Relaxed crystal structures

CsClO4 (Pnma), relaxed in r2SCAN:
{"group": "Pnma", "cell": {"a": 9.957, "b": 5.937, "c": 7.866}, "sites": [["Cs", "4c", 0.1879, 0.25, 0.1616], ["Cl", "4c", 0.0585, 0.25, 0.6975], ["O", "4c", 0.1604, 0.25, 0.5661], ["O", "4c", 0.426, 0.25, 0.8768], ["O", "8d", 0.0749, 0.0509, 0.8033]]}

KClO4 (Pnma), relaxed in r2SCAN:
{"group": "Pnma", "cell": {"a": 8.788, "b": 5.636, "c": 7.238}, "sites": [["K", "4c", 0.1806, 0.25, 0.1596], ["Cl", "4c", 0.0701, 0.25, 0.6876], ["O", "4c", 0.195, 0.25, 0.5573], ["O", "4c", 0.4264, 0.25, 0.9081], ["O", "8d", 0.0809, 0.0406, 0.8044]]}

Mg(ClO4)2 (P21/c), relaxed in r2SCAN:
{"group": "P2_1/c", "cell": {"a": 5.188, "b": 7.446, "c": 9.173, "beta": 123.19}, "sites": [["Mg", "2a", 0, 0, 0], ["Cl", "4e", 0.3238, 0.308, 0.3084], ["O", "4e", 0.1845, 0.4403, 0.1768], ["O", "4e", 0.216, 0.1286, 0.2396], ["O", "4e", 0.2583, 0.3374, 0.4423], ["O", "4e", 0.6571, 0.3064, 0.3948]]}

Sr(ClO4)2 (Fddd), relaxed in r2SCAN:
{"group": "Fddd", "origin": 1, "cell": {"a": 13.957, "b": 11.215, "c": 7.13}, "sites": [["Sr", "8a", 0, 0, 0], ["Cl", "16f", 0, 0.3022, 0], ["O", "32h", 0.0811, 0.2232, 0.0406], ["O", "32h", -0.0214, 0.3746, 0.1591]]}

Ca(ClO4)2 (Fddd), relaxed in r2SCAN:
{"group": "Fddd", "origin": 1, "cell": {"a": 13.743, "b": 10.791, "c": 7.095}, "sites": [["Ca", "8a", 0, 0, 0], ["Cl", "16f", 0, 0.3004, 0], ["O", "32h", 0.0819, 0.2173, 0.0419], ["O", "32h", -0.0226, 0.3752, 0.1594]]}

Mg(ClO4)2 (P21/c), relaxed in r2SCAN:
{"group": "P2_1/n", "cell": {"a": 4.874, "b": 8.483, "c": 6.914, "beta": 98.27}, "sites": [["Mg", "2a", 0, 0, 0], ["Cl", "4e", 0.941, 0.3298, 0.2489], ["O", "4e", 0.7979, 0.4103, 0.0863], ["O", "4e", 0.9394, 0.1609, 0.2158], ["O", "4e", 0.8132, 0.3562, 0.425], ["O", "4e", 0.2284, 0.3805, 0.2903]]}

Ca(ClO4)2 (I-4), relaxed in r2SCAN:
{"group": "I-4", "cell": {"a": 4.997, "c": 11.369}, "sites": [["Ca", "2b", 0, 0, 0.5], ["Cl", "2a", 0, 0, 0], ["Cl", "2c", 0, 0.5, 0.25], ["O", "8g", 0.2192, 0.0992, 0.0711], ["O", "8g", 0.2191, 0.591, 0.1775]]}

Sr(ClO3)2 (Fdd2), relaxed in r2SCAN:
{"group": "Fdd2", "cell": {"a": 12.62, "b": 11.521, "c": 7.472}, "sites": [["Sr", "8a", 0, 0, 0], ["Cl", "16b", 0.0191, 0.3034, 0.9363], ["O", "16b", 0.1179, 0.2384, 0.9813], ["O", "16b", 0.9426, 0.2094, 0.8801], ["O", "16b", 0.0413, 0.3724, 0.7743]]}

KClO3 (P21/m), relaxed in r2SCAN:
{"group": "P2_1/m", "cell": {"a": 4.656, "b": 5.568, "c": 7.038, "beta": 111.05}, "sites": [["K", "2e", 0.3589, 0.25, 0.7104], ["Cl", "2e", 0.1199, 0.25, 0.1742], ["O", "2e", 0.4003, 0.25, 0.1185], ["O", "4f", 0.1433, 0.035, 0.3052]]}
